Relaxed point defects in Cd4SeS3 (Pmn21)

Each is one defect in a periodic cell, named by the atoms that it adds and removes. Nearby atoms may have rearranged, and its site needn't be the most stable one. Unless it was free, the lattice is the bulk crystal's, which may come from another functional.

Na in place of one Cd atom (Cd23NaS18Se6, charge +1), loosely relaxed in r2SCAN+rVV10:
48
Lattice="0 7.2504 -6.8124 8.371 0 -6.8124 -8.371 -7.2504 -6.8124" pbc="T T T"
Cd 2.335 2.585 -17.237
Cd 0 -1.236 -17.061
S -2.11 -2.403 -16.253
Se 0.132 1.305 -16.227
Cd 2.043 -2.461 -13.808
Cd -0.625 0.822 -13.792
Cd -4.209 1.252 -13.796
Cd 0.042 -6.124 -13.65
Cd -2.121 -2.567 -13.726
Cd 4.434 1.434 -13.744
Cd 6.259 4.721 -13.694
S -0.06 -1.359 -12.875
S -2.155 2.547 -12.906
Se 3.757 5.298 -12.864
S -2.033 -4.918 -12.777
Se -4.209 -1.216 -12.849
Se 3.986 -0.987 -12.816
S 2.872 3.223 -12.689
Cd 6.331 2.483 -10.388
Cd -6.162 -4.803 -10.288
Cd 0.062 -1.265 -10.334
Cd -2.074 2.511 -10.339
Cd 4.129 5.977 -10.26
Cd -2.093 -4.736 -10.237
Cd 4.173 -1.184 -10.163
Cd -4.131 -1.129 -10.21
Cd 2.278 2.636 -10.232
Se 0.123 1.266 -9.607
S -4.113 -6.082 -9.528
S -6.238 -2.389 -9.51
S 2.109 -2.384 -9.483
S -4.111 1.282 -9.451
S 4.279 1.266 -9.461
S -2.062 -2.357 -9.396
S -2.109 4.869 -9.418
S 2.021 4.945 -9.295
Na 0.798 -3.418 -7.46
Cd 0.169 0.964 -6.958
Cd 4.213 1.718 -7.042
Cd -2.228 -2.176 -6.843
Cd 1.916 4.817 -6.777
S -6.269 -4.834 -6.111
S -1.769 2.361 -6.077
S -0.017 -1.336 -6.049
S 2.089 2.376 -6.02
S -0.141 6.025 -5.962
Cd -0.041 -1.245 -3.559
Se 0.052 1.224 -2.628

Na in place of one Cd atom (Cd23NaS18Se6, charge +3), loosely relaxed in r2SCAN+rVV10:
48
Lattice="0 7.2504 -6.8124 8.371 0 -6.8124 -8.371 -7.2504 -6.8124" pbc="T T T"
Cd 2.207 1.977 -17.257
Cd 0.119 -1.29 -17.067
S -1.949 -2.395 -16.14
Se 0.027 1.19 -16.124
Cd 4.068 1.412 -13.77
Cd 0.014 -6.086 -13.714
Cd 2.118 -2.475 -13.669
Cd -4.084 1.293 -13.681
Cd -1.977 -2.646 -13.596
Cd 0.175 0.831 -13.413
Se -4.084 -1.223 -12.858
S -1.918 2.382 -12.934
S 2.003 2.455 -12.919
S -2.144 -5.052 -12.842
S 0.051 -1.497 -12.616
Cd 2.209 2.499 -10.464
Cd -2.08 2.531 -10.428
Cd -2.064 -4.81 -10.341
Cd 6.284 2.557 -10.328
Cd -6.191 -4.702 -10.197
Cd -4.004 -1.186 -10.206
Cd 0.122 -1.043 -10.142
Cd 4.336 -1.024 -10.143
S -4.03 1.25 -9.463
S 4.235 1.367 -9.461
Cd 4.307 6.113 -9.528
S -4.131 -5.927 -9.422
S -1.912 -2.429 -9.396
S -6.126 -2.322 -9.372
Se 0.053 1.419 -9.386
S 2.19 4.832 -9.414
S 2.252 -2.134 -9.014
Na 0.333 -3.611 -7.818
Cd -1.588 4.595 -7.186
Cd 3.996 1.607 -7.019
Cd -2.419 -2.562 -6.937
Se 2.439 -1.307 -6.935
Cd -0.071 1.331 -6.766
Cd 2.059 4.873 -6.845
S 0.303 -1.171 -6.242
S -6.249 -4.886 -6.072
S -2.191 2.499 -6.041
S -0.004 6.054 -5.975
Se -4.206 -1.072 -5.937
S 1.999 2.513 -5.915
Cd 0.24 -1.216 -3.596
S -1.947 -2.312 -2.796
Se 0.022 1.231 -2.705

Na in place of one Cd atom (Cd23NaS18Se6, atomic moments summing to 0.7 μB), loosely relaxed in r2SCAN+rVV10:
48
Lattice="0 7.2504 -6.8124 8.371 0 -6.8124 -8.371 -7.2504 -6.8124" pbc="T T T"
Cd 2.271 2.525 -17.22
Cd 0.049 -1.216 -17.088
S -2.105 -2.361 -16.322
Se 0.124 1.284 -16.177
Cd -2.166 -2.535 -13.793
Cd -4.075 1.27 -13.764
Cd 2.051 -2.502 -13.742
Cd 4.113 1.437 -13.734
Cd 6.254 4.795 -13.747
Cd 0.008 -6.077 -13.634
Cd 0.127 1.037 -13.46
S -0.065 -1.383 -12.89
S -1.984 2.454 -12.898
S -2.102 -4.89 -12.826
Se -4.197 -1.193 -12.801
S 2.073 2.517 -12.823
Cd 0.107 -1.234 -10.354
Cd 6.261 2.48 -10.355
Cd -6.182 -4.767 -10.335
Cd -2.061 -4.768 -10.276
Cd -2.076 2.498 -10.347
Cd 2.204 2.503 -10.328
Cd 4.155 6.076 -10.321
Cd 4.219 -1.096 -10.199
Cd -4.059 -1.158 -10.142
S -4.132 -6.002 -9.493
S -6.212 -2.374 -9.463
S 2.179 -2.378 -9.545
Se 0.044 1.232 -9.459
S -4.113 1.276 -9.461
S -2.078 4.873 -9.473
S -1.975 -2.398 -9.35
S 4.233 1.298 -9.404
S 2.109 4.874 -9.406
Na 0.614 -3.263 -7.647
Cd 4.153 1.198 -6.859
Cd 1.997 4.825 -6.889
Cd -2.144 -2.307 -6.754
Cd 0.003 1.148 -6.813
S -6.223 -4.889 -6.113
Se 3.996 -1.328 -6.137
S -2.076 2.424 -6.075
S 2.083 2.437 -6.056
S 0.03 -1.213 -6.027
Se -4.278 -1.093 -6.041
S -0.075 6.023 -6.012
Cd 0.041 -1.256 -3.527
Se 0.029 1.243 -2.642

Na in place of one Cd atom (Cd23NaS18Se6, charge +2, atomic moments summing to 0.6 μB), relaxed in r2SCAN+rVV10:
48
Lattice="0 7.2504 -6.8124 8.371 0 -6.8124 -8.371 -7.2504 -6.8124" pbc="T T T"
Cd 2.279 2.361 -17.082
Cd 0.115 -1.201 -17.049
Se 0.063 1.296 -16.158
S -1.954 -2.345 -16.128
Cd 2.057 -2.524 -13.741
Cd 4.113 1.405 -13.742
Cd -0.023 -6.076 -13.586
Cd -2.062 -2.709 -13.585
Cd -4.13 1.357 -13.601
Cd 0.072 0.869 -13.467
Se -4.131 -1.21 -12.856
S -1.948 2.428 -12.918
S 1.997 2.38 -12.921
S -2.269 -5.12 -12.848
S -0.007 -1.491 -12.702
Cd 2.197 2.539 -10.468
Cd -2.035 2.536 -10.405
Cd -2.101 -4.795 -10.342
Cd -6.185 -4.745 -10.251
Cd 4.43 -0.923 -10.339
Cd 6.366 2.595 -10.309
Cd -4.031 -1.157 -10.184
Cd 0.041 -1.052 -10.222
S -4.017 1.283 -9.453
S 4.269 1.426 -9.543
S -4.141 -5.915 -9.35
S -1.939 -2.421 -9.386
S -6.157 -2.347 -9.437
Se 0.082 1.381 -9.368
S 2.139 4.847 -9.379
Cd 4.262 6.117 -9.43
S 2.353 -2.127 -9.277
Na 0.466 -3.478 -7.76
Se 2.872 -1.538 -7.188
Cd 3.92 1.189 -7.088
Cd -1.701 4.614 -7.138
Cd -2.143 -2.372 -6.813
Cd 2.033 4.784 -6.809
Cd -0.047 1.173 -6.735
S 0.105 -1.257 -6.114
Se -4.249 -1.122 -6.089
S -6.291 -4.853 -5.958
S 2.044 2.4 -5.96
S -2.129 2.462 -6.024
S -0.026 6.017 -5.96
Cd 0.175 -1.188 -3.584
S -1.992 -2.307 -2.75
Se 0.049 1.247 -2.592

Na in place of one Cd atom (Cd47NaS36Se12, charge -1), relaxed in r2SCAN+rVV10:
96
Lattice="8.371 7.2504 -6.8124 -8.371 7.2504 -6.8124 0 14.5008 6.8124" pbc="T T T"
Cd 0.004 13.201 -10.338
Cd 0.004 20.471 -10.332
Se 0.002 15.71 -9.469
S -2.109 12.092 -9.437
S 2.113 12.093 -9.438
Se 0.002 22.957 -9.447
Cd -4.19 8.562 -6.905
Cd 4.174 8.56 -6.905
Cd -6.314 12.044 -6.917
Cd -2.054 12.044 -6.908
Cd 2.041 12.045 -6.909
Cd 6.302 12.042 -6.917
Cd -4.183 15.805 -6.906
Cd 4.171 15.804 -6.907
Cd -2.045 19.303 -6.911
Cd 2.034 19.303 -6.912
Cd -0.007 8.41 -6.809
Cd -0.006 15.671 -6.837
Cd -0.005 22.931 -6.8
S -2.11 24.129 -6.051
S 2.1 24.13 -6.051
S -6.204 9.727 -6.028
S -2.064 9.668 -6.045
S 2.05 9.668 -6.046
S 6.186 9.727 -6.027
Se -4.176 13.332 -6.035
S -0.006 13.266 -6.041
Se 4.165 13.332 -6.036
S -2.074 16.927 -6.043
S 2.064 16.927 -6.044
S -0.005 20.515 -6.034
S -0.006 27.629 -6.013
Cd 0.003 5.966 -3.498
Cd -6.209 9.727 -3.54
Cd -2.147 9.708 -3.516
Cd 2.152 9.707 -3.517
Cd 6.214 9.726 -3.538
Cd 0.004 13.23 -3.507
Cd -6.227 16.97 -3.511
Cd -2.134 16.964 -3.508
Cd 2.14 16.963 -3.51
Cd 6.232 16.97 -3.511
Cd 0.003 20.482 -3.499
Cd -2.145 24.225 -3.518
Cd 2.153 24.225 -3.519
Cd -4.183 6.089 -3.411
Cd 4.191 6.089 -3.411
Cd -4.188 13.332 -3.4
Cd 4.196 13.331 -3.401
Cd -4.191 20.596 -3.382
Cd 4.199 20.595 -3.383
S -2.107 4.848 -2.649
S 2.111 4.849 -2.65
S -4.181 8.5 -2.623
Se 0.002 8.461 -2.635
S 4.184 8.5 -2.622
S -6.272 12.103 -2.626
S -2.099 12.091 -2.647
S 2.104 12.09 -2.647
S 6.276 12.102 -2.626
Se 0.002 15.708 -2.616
S 4.186 15.75 -2.643
S -4.181 15.751 -2.642
S -6.269 19.338 -2.643
S -2.099 19.345 -2.646
S 2.104 19.344 -2.647
S 6.275 19.338 -2.643
S -4.179 23.009 -2.639
Se 0.003 22.97 -2.64
S 4.184 23.008 -2.639
Cd -2.043 12.041 -0.111
Cd 2.032 12.041 -0.112
Cd -4.176 15.769 -0.104
Cd 4.165 15.767 -0.105
Cd -6.346 19.272 -0.097
Cd -2.057 19.299 -0.106
Cd 2.044 19.299 -0.108
Cd 6.332 19.27 -0.097
Cd -0.006 8.417 0.006
Cd -0.005 15.673 0.041
Na -0.01 1.158 0.115
S -0.006 6.011 0.759
S -2.087 9.667 0.765
S 2.076 9.667 0.765
S -0.005 13.248 0.763
Se -4.183 13.287 0.781
Se 4.173 13.287 0.781
S -2.096 16.923 0.752
S 2.086 16.923 0.75
S -0.006 20.5 0.771
Se -4.193 20.556 0.759
Se 4.181 20.555 0.759
Cd 0.005 13.271 3.32
Cd -2.109 16.95 3.306
Cd 2.119 16.952 3.303
Se 0.006 15.722 4.18

Sn in place of one S atom (Cd24S17Se6Sn, charge -2), relaxed in r2SCAN+rVV10:
48
Lattice="0 7.2504 -6.8124 8.371 0 -6.8124 -8.371 -7.2504 -6.8124" pbc="T T T"
Cd -0.009 -1.184 -17.245
Cd 2.225 2.51 -17.123
S -2.039 -2.412 -16.278
Se 0.021 1.223 -16.2
Cd 1.937 -2.416 -13.902
Cd -4.072 1.244 -13.799
Cd 6.226 4.715 -13.81
Cd -1.861 -2.597 -13.743
Cd 4.22 1.254 -13.673
Cd -0.05 -6.208 -13.637
Cd 0.033 1.222 -13.599
Se -4.031 -1.328 -12.985
S -2.173 -4.944 -12.914
S -1.989 2.467 -12.854
S -0.026 -1.138 -12.809
S 2.136 2.425 -12.822
Cd -2.052 -4.784 -10.396
Cd -4.116 -1.095 -10.37
Cd -2.168 2.447 -10.355
Cd 0.047 -1.301 -10.296
Cd 2.139 2.455 -10.299
Cd 6.227 2.465 -10.318
Cd -6.201 -4.751 -10.171
Cd 4.142 -1.158 -10.225
Cd 4.231 6.055 -10.192
S -6.245 -2.267 -9.657
S -4.094 -6.019 -9.584
S -2.098 -2.405 -9.484
S -2.131 4.841 -9.509
S 2.104 4.844 -9.453
S -4.116 1.222 -9.359
Se -0.008 1.217 -9.422
S 4.177 1.257 -9.419
S 2.109 -2.35 -9.315
Cd -2.154 -2.445 -6.946
Cd 4.055 1.284 -6.874
Cd 2.077 4.816 -6.887
Cd 2 -2.44 -6.824
Cd -0.002 1.173 -6.777
Sn -6.278 -4.855 -6.125
S -0.076 -1.253 -6.056
S -0.096 5.832 -6.128
Se -4.251 -1.183 -6.028
Se 4.174 -1.22 -6.024
S -2.086 2.401 -6.028
S 2.022 2.437 -5.964
Cd -0.002 -1.294 -3.526
Se -0.035 1.176 -2.715

Sn in place of one S atom (Cd24S17Se6Sn), relaxed in r2SCAN+rVV10:
48
Lattice="0 7.2504 -6.8124 8.371 0 -6.8124 -8.371 -7.2504 -6.8124" pbc="T T T"
Cd 0.002 -1.257 -17.227
Cd 2.174 2.515 -17.173
Se -0.009 1.262 -16.405
S -2.058 -2.417 -16.321
Cd 1.596 -2.994 -14.191
Cd -1.459 -2.669 -13.857
Cd 0.041 1.485 -13.772
Cd 6.263 4.73 -13.788
Cd -4.065 1.149 -13.718
Cd 4.001 1.265 -13.734
Cd -0.016 -6.246 -13.576
Se -3.759 -1.355 -12.968
S -2.056 -4.918 -12.867
Se 3.489 -1.228 -12.857
S -2.122 2.504 -12.818
S 2.103 2.635 -12.784
Sn 0.492 -0.941 -12.623
Cd -6.192 -4.88 -10.427
Cd 6.215 2.463 -10.378
Cd -2.178 -4.723 -10.342
Cd -4.09 -1.139 -10.348
Cd -2.135 2.458 -10.267
Cd 2.082 2.49 -10.263
Cd 4.051 -1.157 -10.22
Cd 4.219 6.088 -10.172
Cd -0.005 -1.434 -10.006
S -6.216 -2.434 -9.743
S -4.206 1.223 -9.459
S 4.166 1.263 -9.499
S -4.169 -5.996 -9.436
Se -0.026 1.212 -9.359
S 2.099 4.896 -9.428
S -2.206 -2.429 -9.259
S 2.16 -2.489 -9.208
Cd 4.211 1.288 -6.978
Cd 2.265 4.816 -6.883
Cd -0.061 1.23 -6.753
Cd -2.41 -2.366 -6.741
Cd 1.962 -2.237 -6.704
S -6.225 -5.069 -6.076
S -2.223 2.358 -6.084
S 2.106 2.392 -6.122
S 0.046 5.831 -6.137
S -0.241 -1.189 -5.981
Se 4.238 -1.145 -5.995
Cd -0.026 -1.238 -3.438
S -2.186 -2.364 -2.7
Se -0.004 1.27 -2.608

Sn in place of one S atom (Cd24S17Se6Sn, charge +2), loosely relaxed in r2SCAN+rVV10:
48
Lattice="0 7.2504 -6.8124 8.371 0 -6.8124 -8.371 -7.2504 -6.8124" pbc="T T T"
Cd -0.008 -1.245 -17.352
Cd 2.149 2.426 -17.212
S -2.041 -2.386 -16.356
Se 0.026 1.177 -16.317
Cd -1.679 -2.378 -13.883
Cd 0.287 0.445 -13.809
Cd 4.227 1.193 -13.777
Cd -4.271 1.369 -13.762
Cd 6.344 4.813 -13.794
Cd 0.019 -6.062 -13.72
Cd 1.669 -2.289 -13.719
Cd 2.195 4.59 -13.594
S -1.986 -4.706 -12.905
Se -4.07 -1.22 -12.933
S -1.958 2.187 -12.893
S 2.027 2.163 -12.937
Sn -1.681 -0.185 -11.62
Cd -6.195 -4.802 -10.363
Cd -2.093 -4.792 -10.37
Cd 2.208 2.404 -10.43
Cd 6.257 2.482 -10.401
Cd -2.211 2.662 -10.314
Cd -4.39 -1.242 -10.192
Cd 4.17 -1.079 -10.244
Cd 4.247 6.129 -10.229
S 2.149 4.814 -9.623
S -4.145 -5.96 -9.469
S -6.416 -2.443 -9.453
S -4.151 1.209 -9.532
S 4.231 1.295 -9.459
S 2.259 -2.51 -9.358
S -2.165 -2.414 -9.412
Se -0.011 1.284 -9.45
Cd 0.12 -1.339 -9.121
Cd 2.067 4.729 -7.104
Cd 4.287 1.34 -6.93
Cd -2.201 -2.576 -6.825
Cd 0.035 1.225 -6.719
S -0.006 -1.335 -6.248
S 0.082 6.007 -6.228
S -6.346 -4.693 -6.114
Se -4.36 -1.3 -6.069
Se 4.234 -1.167 -6.059
S -2.1 2.418 -6.128
S 2.157 2.425 -6.085
Cd 0.078 -1.256 -3.638
S -2.068 -2.275 -2.722
Se 0.017 1.203 -2.743

Sn in place of one S atom (Cd24S17Se6Sn, charge +4), loosely relaxed in r2SCAN+rVV10:
48
Lattice="0 7.2504 -6.8124 8.371 0 -6.8124 -8.371 -7.2504 -6.8124" pbc="T T T"
Cd 0.062 -1.207 -17.204
Cd 2.235 2.491 -16.468
S -2 -2.317 -16.271
Se 0.002 1.239 -16.246
Cd 2.072 -1.892 -13.899
Cd -3.605 1.061 -13.904
Cd -2.027 -2.481 -13.757
Cd 4.313 1.184 -13.644
Cd 6.369 4.492 -13.633
Cd 0.076 1.207 -13.543
Sn 0.552 -5.741 -13.266
S -1.954 -4.947 -12.983
Se -4.174 -1.208 -12.851
S 2.226 2.42 -12.913
S -0.029 -1.244 -12.826
S -1.964 2.501 -12.781
Cd -2.076 -4.709 -10.403
Cd 2.257 2.495 -10.385
Cd 0.042 -1.198 -10.294
Cd 4.177 -1.196 -10.261
Cd -2 2.518 -10.256
Cd 4.306 6.134 -10.256
Cd -6.152 -4.697 -10.218
Cd -4.082 -1.091 -10.221
Cd 6.34 2.582 -10.238
S -4.114 -5.949 -9.504
S -2.04 -2.374 -9.514
S -6.22 -2.303 -9.516
S 2.264 4.853 -9.486
S 2.124 -2.317 -9.406
S -4.018 1.288 -9.383
Se 0.145 1.282 -9.435
S -2.001 4.979 -9.366
S 4.329 1.239 -9.346
Cd 6.287 0.028 -7.934
Cd -1.875 -2.457 -7.02
Cd 2.012 4.937 -6.992
Cd 2.158 -2.397 -6.861
Cd 0.102 1.117 -6.832
Cd 3.899 1.496 -6.799
S -0.063 6.226 -6.152
Se 4.349 -1.095 -6.105
Se -4.049 -1.32 -6.034
S 0.097 -1.243 -6.01
S -1.971 2.253 -5.902
S 1.931 2.628 -5.909
Cd 0.191 -1.295 -3.523
Se 0.084 1.208 -2.372

Sn in place of one S atom (Cd24S17Se6Sn, charge -1, atomic moments summing to 0.6 μB), relaxed in r2SCAN+rVV10:
48
Lattice="0 7.2504 -6.8124 8.371 0 -6.8124 -8.371 -7.2504 -6.8124" pbc="T T T"
Cd 2.19 2.522 -17.212
Cd 0.01 -1.246 -17.123
S -2.107 -2.442 -16.382
Se 0.009 1.294 -16.413
Cd 1.843 -2.682 -13.959
Cd -1.827 -2.701 -13.875
Cd 4.073 1.248 -13.754
Cd 6.301 4.757 -13.761
Cd -4.062 1.199 -13.708
Cd 0.011 1.378 -13.749
Cd 0.005 -6.152 -13.586
S -2.134 -4.995 -12.883
Se -4.012 -1.316 -12.945
Se 3.928 -1.224 -12.871
S -2.108 2.526 -12.823
S 2.109 2.541 -12.83
Sn 0.011 -1.078 -12.725
Cd -2.168 -4.723 -10.366
Cd 6.21 2.428 -10.378
Cd -6.197 -4.84 -10.342
Cd -4.103 -1.158 -10.307
Cd 4.127 -1.172 -10.25
Cd -2.105 2.438 -10.299
Cd 2.085 2.452 -10.315
Cd 4.177 6.086 -10.177
Cd -0.022 -1.381 -10.081
S -6.219 -2.421 -9.643
S -4.191 1.238 -9.481
S 4.158 1.246 -9.491
S -2.138 4.858 -9.477
S -4.16 -6.007 -9.436
S 2.092 4.844 -9.427
S 2.162 -2.451 -9.307
S -2.194 -2.448 -9.282
Se -0.005 1.226 -9.325
Cd 4.12 1.25 -6.977
Cd 2.105 4.819 -6.879
Cd 2.05 -2.35 -6.803
Cd -2.201 -2.339 -6.765
Cd -0.035 1.22 -6.727
S -6.217 -4.985 -6.109
S -2.179 2.382 -6.082
S 2.088 2.413 -6.051
S -0.006 5.928 -6.059
S -0.057 -1.204 -5.992
Se 4.23 -1.175 -5.999
Cd -0.004 -1.27 -3.458
Se -0.009 1.232 -2.621

Sn in place of one S atom (Cd24S17Se6Sn, charge +1, atomic moments summing to 0.6 μB), relaxed in r2SCAN+rVV10:
48
Lattice="0 7.2504 -6.8124 8.371 0 -6.8124 -8.371 -7.2504 -6.8124" pbc="T T T"
Cd 0.014 -1.316 -17.235
Cd 2.121 2.451 -17.149
S -2.046 -2.425 -16.296
Se -0.005 1.167 -16.26
Cd 1.657 -3.084 -14.185
Cd -1.459 -2.647 -13.832
Cd -4.103 1.106 -13.754
Cd 6.279 4.728 -13.788
Cd 4.036 1.263 -13.742
Cd -0.012 1.651 -13.675
Cd -0.024 -6.287 -13.644
Se -3.762 -1.372 -12.979
S -2.002 -4.913 -12.854
Se 3.504 -1.232 -12.854
S -2.204 2.519 -12.817
S 2.123 2.636 -12.799
Sn 0.652 -0.927 -12.665
Cd -6.168 -4.891 -10.465
Cd -4.115 -1.144 -10.377
Cd 6.23 2.464 -10.374
Cd -2.113 -4.776 -10.331
Cd -2.209 2.5 -10.266
Cd 2.145 2.538 -10.264
Cd 4.078 -1.136 -10.203
Cd 4.247 6.09 -10.192
Cd -0.019 -1.216 -9.874
S -6.203 -2.461 -9.718
S -4.147 -5.992 -9.46
S -4.224 1.209 -9.459
S 4.179 1.273 -9.487
S -2.16 -2.416 -9.363
Se -0.033 1.345 -9.371
S 2.111 4.93 -9.45
S 2.091 -2.466 -9.332
Cd 4.253 1.298 -6.958
Cd 2.263 4.81 -6.913
Cd -2.371 -2.369 -6.841
Cd 1.982 -2.238 -6.795
Cd -0.049 1.235 -6.739
S 2.123 2.388 -6.152
S -2.211 2.356 -6.084
S 0.056 5.818 -6.132
S -6.246 -5.131 -6.047
S -0.227 -1.207 -6.043
Se 4.234 -1.156 -6.022
Cd -0.016 -1.243 -3.491
S -2.176 -2.34 -2.702
Se 0.017 1.26 -2.653

Sn in place of one S atom (Cd24S17Se6Sn, charge +3, atomic moments summing to 0.5 μB), relaxed in r2SCAN+rVV10:
48
Lattice="0 7.2504 -6.8124 8.371 0 -6.8124 -8.371 -7.2504 -6.8124" pbc="T T T"
Cd -0.019 -1.297 -17.219
Cd 2.092 2.478 -17.24
S -2.125 -2.386 -16.372
Se -0.033 1.206 -16.375
Cd -2.439 -2.694 -13.957
Cd 2.018 -2.589 -13.896
Cd -4.301 1.215 -13.869
Cd -0.096 1.611 -13.869
Cd -0.02 -6.132 -13.767
Cd 4.209 1.283 -13.803
Cd 6.399 4.751 -13.788
S -2.048 -4.868 -12.896
Se -4.203 -1.202 -12.862
S 2.068 2.373 -12.885
S -2.214 2.219 -12.789
Sn 1.505 -0.557 -11.737
Cd -6.245 -4.796 -10.397
Cd -2.195 -4.802 -10.388
Cd 6.234 2.478 -10.398
Cd -2.205 2.374 -10.264
Cd 2.198 2.53 -10.303
Cd 4.168 6.092 -10.338
Cd -4.26 -1.134 -10.242
Cd 4.39 -1.116 -9.995
S 2.044 -2.326 -9.623
S -4.223 -6.022 -9.549
S -6.327 -2.411 -9.528
Se 0.01 1.221 -9.466
S -4.294 1.259 -9.478
S -1.994 4.764 -9.518
S 2.096 4.881 -9.524
S 4.204 1.302 -9.442
S -2.365 -2.524 -9.289
Cd -0.251 -1.332 -9.053
Cd 2.019 4.805 -6.983
Cd 2.105 -2.468 -6.921
Cd 4.184 1.272 -6.901
Cd 0.013 1.235 -6.754
Cd -2.259 -2.669 -6.739
S -0.096 -1.326 -6.246
Se 4.23 -1.24 -6.163
S -6.342 -4.866 -6.121
S -2.113 2.39 -6.104
S 2.102 2.431 -6.107
S 0.003 6.009 -6.097
Se -4.297 -1.175 -5.915
Cd 0.034 -1.268 -3.628
Se -0.022 1.191 -2.762

Ag in place of one Cd atom (AgCd23S18Se6, charge +3), relaxed in r2SCAN+rVV10:
48
Lattice="0 7.2504 -6.8124 8.371 0 -6.8124 -8.371 -7.2504 -6.8124" pbc="T T T"
Cd 0.024 -1.224 -17.082
Cd 2.231 2.36 -17.146
S -2.042 -2.398 -16.205
Se 0.056 1.265 -16.247
Cd 6.606 4.566 -13.888
Cd 2.036 -2.48 -13.801
Cd 4.295 1.265 -13.835
Cd -4.17 1.354 -13.681
Cd 0.054 -6.077 -13.613
Cd -1.96 -2.503 -13.645
Cd -0.009 1.063 -13.647
Se -4.176 -1.209 -12.959
Ag 1.228 4.271 -12.967
S -2.012 2.413 -12.901
S -2.035 -4.889 -12.799
S 0.059 -1.288 -12.801
S 2.156 2.157 -12.791
Cd 4.403 -1.059 -10.383
Cd -2.082 2.472 -10.401
Cd -2.089 -4.771 -10.275
Cd -6.193 -4.737 -10.256
Cd -4.162 -1.159 -10.298
Cd -0.058 -1.166 -10.301
Cd 2.221 2.405 -10.26
Cd 6.293 2.514 -10.296
S 2.196 -2.338 -9.574
S -2.087 -2.379 -9.497
S -6.239 -2.349 -9.491
S -4.086 1.247 -9.51
S -2.064 4.843 -9.498
Cd 4.206 6.106 -9.474
S -4.153 -5.936 -9.424
S 4.277 1.246 -9.419
Se 0.031 1.265 -9.421
S 2.086 4.801 -9.426
Se 2.867 -1.775 -7.587
Cd -2.098 -2.495 -6.998
Cd 4.195 1.747 -6.998
Cd 0.054 1.21 -6.826
Cd 1.954 4.825 -6.833
Se -4.194 -1.209 -6.119
S -6.272 -4.806 -6.022
S -0.177 -1.149 -5.958
S -2.07 2.383 -6.003
S 2.076 2.426 -5.978
S -0.097 6.032 -5.995
Cd 0.043 -1.181 -3.401
Se 0.039 1.275 -2.599

Ag in place of one Cd atom (AgCd23S18Se6, charge +2, atomic moments summing to 0.7 μB), loosely relaxed in r2SCAN+rVV10:
48
Lattice="0 7.2504 -6.8124 8.371 0 -6.8124 -8.371 -7.2504 -6.8124" pbc="T T T"
Cd 2.216 2.415 -17.215
Cd -0.004 -1.296 -17.073
Se 0.045 1.232 -16.277
S -2.085 -2.453 -16.209
Cd 2.023 -2.461 -13.8
Cd -0.57 0.945 -13.802
Cd 4.347 1.402 -13.78
Cd -2.064 -2.566 -13.679
Cd -4.288 1.24 -13.75
Cd 6.404 4.658 -13.739
Cd 0.006 -6.128 -13.642
S -0.035 -1.278 -12.888
Se -4.197 -1.241 -12.867
Se 4.032 -1.035 -12.858
S -2.232 2.492 -12.86
S -2.099 -4.954 -12.826
S 2.856 3.448 -12.811
Se 4.004 5.375 -12.707
Cd -0.025 -1.299 -10.363
Cd 6.322 2.468 -10.373
Cd -6.182 -4.831 -10.292
Cd -2.137 -4.782 -10.293
Cd -2.118 2.463 -10.324
Cd 2.196 2.623 -10.328
Cd -4.185 -1.172 -10.235
Cd 4.222 -1.176 -10.226
Cd 4.166 5.994 -10.044
S 2.122 -2.447 -9.639
Se 0.095 1.224 -9.61
S 4.203 1.277 -9.572
S -4.146 -6.064 -9.475
S -6.256 -2.433 -9.499
S -2.11 -2.399 -9.456
S -4.157 1.242 -9.458
S -2.126 4.827 -9.43
S 2.031 4.883 -9.293
Ag 1.348 -2.389 -7.406
Cd 4.166 1.681 -7.132
Cd 0.129 1.011 -6.962
Cd -2.241 -2.369 -6.934
Cd 1.953 4.775 -6.76
S -6.333 -4.826 -6.092
S -1.869 2.296 -6.075
S -0.171 -1.301 -5.954
S 2.076 2.331 -6.026
S -0.092 6.006 -5.975
Cd -0.024 -1.266 -3.434
Se 0.028 1.211 -2.624

Ag in place of one Cd atom (AgCd23S18Se6, charge +1), loosely relaxed in r2SCAN+rVV10:
48
Lattice="0 7.2504 -6.8124 8.371 0 -6.8124 -8.371 -7.2504 -6.8124" pbc="T T T"
Cd 2.26 2.432 -17.152
Cd -0.011 -1.316 -17.07
Se 0.058 1.218 -16.294
S -2.1 -2.472 -16.22
Cd 2.012 -2.446 -13.758
Cd -0.55 0.988 -13.808
Cd -4.292 1.232 -13.751
Cd -2.092 -2.541 -13.689
Cd 4.383 1.428 -13.708
Cd 6.314 4.696 -13.71
Cd 0.025 -6.12 -13.615
S -0.064 -1.253 -12.903
S -2.241 2.495 -12.858
S -2.08 -4.928 -12.811
Se -4.224 -1.241 -12.836
S 2.802 3.286 -12.793
Se 3.866 5.301 -12.77
Cd -0.011 -1.28 -10.364
Cd 6.341 2.435 -10.38
Cd 2.259 2.586 -10.362
Cd -6.168 -4.845 -10.27
Cd -2.132 -4.776 -10.272
Cd 4.233 -1.197 -10.252
Cd -2.095 2.468 -10.311
Cd -4.188 -1.163 -10.196
Cd 4.155 5.951 -10.145
S 2.122 -2.42 -9.713
Se 0.122 1.241 -9.61
S -4.13 -6.109 -9.483
S -6.26 -2.445 -9.472
S -2.105 -2.397 -9.458
S 4.249 1.239 -9.524
S -4.119 1.238 -9.417
S -2.108 4.834 -9.416
S 2.058 4.844 -9.275
Ag 1.359 -2.217 -7.474
Cd 4.186 1.679 -7.107
Cd 0.145 1.005 -6.963
Cd -2.193 -2.35 -6.927
Cd 1.932 4.764 -6.754
S -6.316 -4.823 -6.058
Se -4.319 -1.041 -6.073
S -1.808 2.349 -6.069
S 2.098 2.329 -6.002
S -0.115 6.004 -5.974
S -0.179 -1.255 -5.933
Cd 0.013 -1.299 -3.437
Se 0.05 1.188 -2.598
